Relaxed structures from a DFT study of one Mo atom on free-standing monolayer 1H-MoS2 with one S vacancy in the upper face, at 2% biaxial tension

They can include metastable forms and reference structures, such as a clean host or a free molecule. Learned potentials proposed many of the starting structures, and made any amorphous part.

A slab (Mo28S53), relaxed in r2SCAN+rVV10:
81
Lattice="14.5613 8.407 0 -14.5613 8.407 0 0 0 17" pbc="T T F"
S 1.61 2.873 6.839
S -11.263 8.356 6.839
S -0.014 16.801 6.769
S -1.631 2.843 6.861
S -6.459 5.596 6.942
S -3.243 5.614 6.933
S 3.243 5.603 6.942
S -0.007 5.652 6.908
S -8.082 8.405 6.942
S -1.626 8.424 6.942
S 1.623 8.413 6.942
S 8.096 8.395 6.949
S 11.306 8.386 6.882
S -9.712 11.201 6.936
S -3.238 11.212 6.948
S -0.003 11.206 6.93
S 3.246 11.189 6.933
S 6.488 11.185 6.943
S 9.708 11.199 6.931
S -4.869 13.997 6.936
S -1.641 13.997 6.882
S 1.652 13.972 6.861
S 4.896 13.973 6.908
S 6.468 5.594 6.955
S -4.856 8.412 6.955
S 4.863 8.393 6.955
S -6.478 11.202 6.955
Mo -1.578 0.938 8.344
Mo -12.961 9.325 8.26
Mo 0.028 14.971 8.344
Mo -0.019 3.754 8.404
Mo -3.227 14.945 8.442
Mo 3.247 14.912 8.404
Mo -3.23 3.73 8.451
Mo 3.214 3.716 8.454
Mo -8.085 6.527 8.468
Mo -4.851 6.537 8.483
Mo -1.621 6.548 8.466
Mo 1.615 6.539 8.468
Mo 4.851 6.526 8.492
Mo 8.093 6.529 8.486
Mo -9.731 9.323 8.453
Mo -6.478 9.336 8.491
Mo 0.001 9.347 8.477
Mo 3.241 9.336 8.483
Mo 6.484 9.327 8.489
Mo 9.733 9.333 8.464
Mo -3.236 9.35 8.489
Mo -8.101 12.131 8.488
Mo -4.855 12.143 8.486
Mo 1.62 12.143 8.45
Mo 4.865 12.127 8.466
Mo 8.1 12.132 8.477
Mo -1.606 12.161 8.463
S -1.57 2.742 9.946
S 1.516 2.699 9.925
S -11.46 8.361 9.925
S 1.594 14.075 9.946
S -4.83 2.79 10.002
S -6.47 5.596 10.014
S -3.225 5.589 10.005
S -0.007 5.591 9.982
S 3.215 5.574 10.008
S 6.471 5.592 10.026
S -8.121 8.395 10.007
S -4.854 8.405 10.025
S -1.615 8.41 10.016
S 1.617 8.404 10.013
S 4.857 8.398 10.025
S 8.121 8.4 10.018
S 11.441 8.404 9.96
S -9.742 11.183 10.001
S -6.477 11.205 10.026
S -3.22 11.231 10.017
S 0.007 11.227 10.002
S 3.233 11.218 10.004
S 6.48 11.201 10.016
S -4.831 14.018 10.007
S 4.843 14.004 9.982
S -1.557 14.105 9.96
Mo -14.338 8.532 10.231

A slab (Mo28S53, net moment 2 μB), relaxed in r2SCAN+rVV10:
81
Lattice="14.5613 8.407 0 -14.5613 8.407 0 0 0 17" pbc="T T F"
S 0.042 0.197 6.303
S -1.639 3.013 6.284
S 1.662 2.878 6.41
S 9.596 5.55 6.405
S 0.001 5.706 6.423
S 11.366 8.402 6.413
S -0.054 11.139 6.436
S 3.305 11.214 6.442
S -1.743 13.929 6.422
S -6.526 5.599 6.526
S 3.242 5.635 6.465
S 6.444 5.6 6.475
S -3.283 5.664 6.457
S -4.912 8.398 6.494
S -1.63 8.421 6.475
S 1.622 8.435 6.471
S 4.902 8.41 6.473
S 8.127 8.429 6.481
S -9.727 11.193 6.511
S -6.527 11.172 6.49
S -3.293 11.157 6.463
S 6.462 11.234 6.533
S 9.694 11.198 6.475
S -11.366 8.369 6.624
S -8.147 8.381 6.551
S 4.708 14.079 6.683
S 1.303 14.188 7.214
Mo -1.503 1.214 7.791
Mo -0.003 3.825 7.917
Mo -3.359 14.815 7.94
Mo -0.804 15.514 7.938
Mo 1.561 1.089 7.954
Mo 6.448 3.742 8.028
Mo -3.237 3.78 7.959
Mo 3.22 3.782 8.013
Mo -4.882 6.543 8.032
Mo 8.071 6.536 7.998
Mo -1.635 6.564 7.992
Mo 1.619 6.573 7.993
Mo 4.851 6.552 8.012
Mo -3.276 9.319 8.016
Mo -0.009 9.339 8.027
Mo 3.273 9.328 7.997
Mo 6.506 9.337 8.033
Mo 9.794 9.323 7.987
Mo 1.575 11.925 7.955
Mo -1.673 12.02 8.017
Mo -4.905 12.118 8.004
Mo 8.104 12.131 8.05
Mo -8.104 6.531 8.109
Mo -6.512 9.329 8.053
Mo -9.736 9.369 8.094
Mo 4.839 12.139 8.092
Mo -11.357 6.633 8.37
S 11.736 8.331 9.384
Mo 0.568 13.821 9.409
S -4.783 2.766 9.535
S -1.564 2.871 9.469
S 1.523 2.882 9.524
S -3.237 5.609 9.534
S -0.007 5.638 9.508
S 3.219 5.638 9.548
S 6.457 5.622 9.55
S 9.636 5.579 9.545
S -1.634 8.4 9.548
S 1.637 8.412 9.536
S 8.174 8.403 9.541
S 4.831 2.862 9.581
S -6.448 5.582 9.601
S -8.107 8.416 9.627
S -4.876 8.396 9.575
S 4.878 8.403 9.556
S -11.451 8.653 9.636
S -6.503 11.21 9.567
S -3.303 11.156 9.555
S 3.211 11.158 9.555
S 6.497 11.184 9.591
S -1.791 13.857 9.63
S -9.634 5.568 9.69
S -0.011 11.263 9.651
S 2.172 14.489 10.716

A slab (Mo28S53, net moment 2 μB), relaxed in r2SCAN+rVV10:
81
Lattice="14.5613 8.407 0 -14.5613 8.407 0 0 0 17" pbc="T T F"
S -1.66 3.048 6.846
S 1.806 13.861 6.847
S -4.901 2.833 7.009
S 1.6 2.782 7.043
S -9.667 5.589 7.021
S -6.49 5.634 7.029
S -3.285 5.723 6.992
S 0.002 5.654 7.02
S -11.357 8.409 7.044
S -1.642 8.434 7.028
S 1.629 8.384 7.029
S 4.875 8.356 7.049
S 11.208 8.393 6.989
S -4.891 8.459 7.049
S 3.309 11.115 6.992
S -0.002 11.161 7.01
S 6.478 11.183 7.028
S -1.691 13.926 6.991
S 4.831 2.794 7.086
S 3.239 5.58 7.06
S 6.476 5.59 7.08
S 9.698 5.604 7.071
S -8.114 8.43 7.06
S 8.076 8.406 7.058
S -6.487 11.228 7.081
S -3.247 11.206 7.059
S 14.454 8.35 7.334
Mo -1.861 1.262 8.378
Mo 0.16 14.579 8.381
Mo -0.047 3.779 8.529
Mo -3.29 3.863 8.502
Mo 1.696 12.041 8.502
Mo 3.245 14.891 8.53
Mo 1.613 0.937 8.601
Mo 3.196 3.725 8.602
Mo 6.456 3.733 8.621
Mo -6.493 3.757 8.56
Mo -8.093 6.547 8.576
Mo 1.618 6.539 8.576
Mo 4.852 6.515 8.606
Mo 8.095 6.543 8.613
Mo 11.305 6.532 8.605
Mo -4.884 6.59 8.569
Mo -1.643 6.577 8.554
Mo -9.741 9.32 8.602
Mo 0.003 9.321 8.56
Mo 3.26 9.297 8.569
Mo 6.468 9.328 8.59
Mo -6.497 9.36 8.607
Mo -3.253 9.353 8.591
Mo 9.684 9.381 8.573
Mo -1.6 12.111 8.574
Mo 4.87 12.111 8.553
Mo -4.852 12.154 8.614
Mo 13.872 8.014 9.677
S -1.695 2.924 10.048
S 1.683 13.891 10.05
S 1.52 2.773 10.125
S 4.814 2.784 10.14
S -4.862 2.867 10.075
S -6.485 5.619 10.107
S -0.024 5.622 10.087
S 3.209 5.59 10.136
S -3.267 5.667 10.093
S -11.404 8.345 10.125
S -8.119 8.399 10.136
S -4.875 8.428 10.131
S -1.62 8.414 10.11
S 1.619 8.395 10.107
S 4.857 8.385 10.131
S 8.095 8.43 10.131
S 11.39 8.453 10.122
S -3.217 11.211 10.132
S 0.048 11.178 10.076
S 3.27 11.158 10.093
S 6.472 11.211 10.109
S 4.853 13.989 10.087
S -1.551 14.055 10.124
S 6.47 5.602 10.153
S 9.713 5.614 10.154
S -6.479 11.217 10.153

A slab (Mo28S53, net moment 2 μB), relaxed in r2SCAN+rVV10:
81
Lattice="14.5613 8.407 0 -14.5613 8.407 0 0 0 17" pbc="T T F"
S -14.372 8.341 6.303
S 1.786 13.884 6.284
S -3.203 5.659 6.442
S 11.185 8.336 6.421
S -11.241 8.404 6.41
S 9.615 11.194 6.437
S -4.963 13.939 6.405
S -1.606 14.047 6.415
S 4.938 13.958 6.424
S 4.826 2.79 6.511
S -6.45 5.591 6.472
S 6.407 5.572 6.491
S -8.065 8.394 6.466
S -4.831 8.444 6.473
S -1.606 8.384 6.533
S 1.582 8.36 6.527
S 4.812 8.358 6.495
S 8.01 8.38 6.464
S 3.259 11.136 6.458
S -6.494 11.185 6.475
S -3.202 11.228 6.481
S -0.021 11.201 6.476
S 6.474 11.189 6.476
S 1.561 2.783 6.623
S 3.18 5.565 6.551
S -0.02 5.442 6.682
S -1.627 2.44 7.21
Mo 0.297 14.902 7.792
Mo 11.144 6.494 7.941
Mo 13.028 8.355 7.936
Mo 3.307 14.896 7.918
Mo -3.45 3.805 7.955
Mo -8.064 6.519 7.994
Mo 8.037 6.504 8.005
Mo -4.851 6.574 7.997
Mo -12.841 9.212 7.954
Mo -9.68 9.301 8.013
Mo -6.466 9.329 8.013
Mo 3.221 9.311 8.034
Mo 6.428 9.315 8.018
Mo -3.227 9.37 8.034
Mo 9.567 9.352 8.017
Mo -8.101 12.117 8.029
Mo -4.87 12.125 7.999
Mo 1.651 12.117 7.96
Mo 4.863 12.112 7.994
Mo 8.079 12.133 8.028
Mo -1.595 12.225 7.987
Mo 3.241 3.695 8.094
Mo -1.634 6.526 8.092
Mo 1.599 6.527 8.109
Mo 4.819 6.507 8.054
Mo -0.009 9.357 8.05
Mo 0.061 3.658 8.369
Mo -2.31 1.984 9.405
S -1.482 14.405 9.383
S -6.462 5.615 9.536
S -11.308 8.282 9.524
S -8.073 8.372 9.549
S 3.234 11.203 9.536
S 6.453 11.195 9.549
S -3.202 11.282 9.542
S -0.001 11.286 9.536
S -4.917 13.959 9.546
S 1.7 14.021 9.47
S 4.875 13.986 9.509
S 1.763 2.568 9.636
S -3.297 5.606 9.555
S 3.23 5.581 9.627
S 6.451 5.574 9.568
S 11.101 8.331 9.63
S -4.849 8.426 9.557
S -1.632 8.438 9.591
S 1.605 8.435 9.601
S 4.828 8.389 9.576
S 8.005 8.372 9.556
S -9.672 11.156 9.581
S -6.469 11.185 9.55
S 0 5.683 9.69
S 9.745 11.169 9.651
S -0.932 3.039 10.716

A slab (Mo28S53, net moment 2 μB), relaxed in r2SCAN+rVV10:
81
Lattice="14.5613 8.407 0 -14.5613 8.407 0 0 0 17" pbc="T T F"
S -14.02 8.168 6.546
S 10.864 8.309 6.775
S -11.128 8.358 6.946
S 1.769 13.842 6.916
S -1.618 14.142 6.904
S 9.531 5.54 7.011
S -3.266 11.238 7.046
S -0.003 11.197 7.035
S -4.9 2.849 7.104
S 1.564 2.833 7.116
S 4.805 2.821 7.132
S -6.463 5.608 7.107
S -3.254 5.586 7.136
S -0.043 5.602 7.13
S 6.388 5.589 7.15
S -8.049 8.404 7.09
S -4.864 8.43 7.091
S -1.64 8.408 7.094
S 1.604 8.384 7.121
S 7.958 8.405 7.118
S 3.261 11.134 7.094
S -6.534 11.209 7.113
S 6.455 11.167 7.129
S 4.937 13.947 7.051
S 3.194 5.553 7.171
S 4.81 8.356 7.155
S -1.619 2.452 7.571
Mo 13.06 8.382 7.552
Mo 0.257 14.923 8.345
Mo 11.168 6.52 8.427
Mo -12.845 9.196 8.405
Mo -1.61 12.211 8.513
Mo 3.289 14.896 8.516
Mo -8.079 6.533 8.626
Mo 8.033 6.524 8.648
Mo -4.866 6.578 8.645
Mo -9.683 9.327 8.607
Mo -6.475 9.349 8.642
Mo -3.249 9.384 8.609
Mo -0.024 9.363 8.614
Mo 9.596 9.403 8.595
Mo 1.634 12.115 8.578
Mo 4.849 12.117 8.634
Mo -4.89 12.16 8.607
Mo 3.167 3.673 8.685
Mo 6.424 3.725 8.679
Mo -3.356 3.76 8.721
Mo 1.573 6.533 8.677
Mo 4.797 6.507 8.71
Mo -1.645 6.559 8.662
Mo 3.211 9.315 8.67
Mo 6.412 9.313 8.688
Mo 8.058 12.15 8.658
Mo -0.052 3.835 8.757
Mo -0.695 1.186 9.495
S 11.613 8.506 9.749
S -1.536 14.187 9.894
S 9.721 5.631 10.134
S -11.359 8.336 10.055
S -3.199 11.298 10.101
S -0.047 11.277 10.1
S 4.843 14.007 10.134
S 1.644 14.052 10.066
S 1.405 2.514 10.19
S 3.162 5.546 10.228
S -6.485 5.629 10.18
S 6.443 5.587 10.222
S -3.297 5.668 10.209
S -0.029 5.694 10.248
S -8.094 8.398 10.169
S 1.565 8.43 10.19
S 4.802 8.384 10.238
S 8.082 8.398 10.189
S -4.847 8.455 10.172
S -1.647 8.463 10.161
S -9.757 11.158 10.2
S -6.474 11.216 10.18
S 3.209 11.212 10.169
S 6.437 11.209 10.198
S 9.629 11.192 10.213
S -1.706 3.114 10.454
